Relaxed crystal structures

ScGa7N8 (Cm), relaxed in r2SCAN+rVV10:
{"group": "Cm", "cell": {"a": 10.411, "b": 6.432, "c": 7.624, "beta": 133}, "sites": [["Sc", "2a", 0, 0, 0], ["Ga", "2a", 0.0885, 0, 0.6671], ["Ga", "2a", 0.5041, 0, 0.0043], ["Ga", "2a", 0.5813, 0, 0.6645], ["Ga", "4b", 0.252, 0.2526, 0.5012], ["Ga", "4b", 0.3381, 0.248, 0.1709], ["N", "2a", 0.1985, 0, 0.9997], ["N", "2a", 0.2773, 0, 0.6679], ["N", "2a", 0.6939, 0, 0.0023], ["N", "2a", 0.7622, 0, 0.6537], ["N", "4b", 0.0271, 0.26, 0.1764], ["N", "4b", 0.4407, 0.2518, 0.5022]]}

Sc2SiTe (I41/amd), relaxed in r2SCAN+rVV10:
{"group": "I4_1/amd", "origin": 1, "cell": {"a": 5.679, "c": 11.391}, "sites": [["Si", "4a", 0, 0, 0], ["Te", "4b", 0, 0, 0.5], ["Sc", "8e", 0, 0, 0.2354]]}

YSc2N3 (P-3m1), relaxed in r2SCAN+rVV10:
{"group": "P-3m1", "cell": {"a": 3.271, "c": 8.013}, "sites": [["Y", "1a", 0, 0, 0], ["Sc", "2d", "1/3", "2/3", 0.3405], ["N", "1b", 0, 0, 0.5], ["N", "2d", "1/3", "2/3", 0.8197]]}
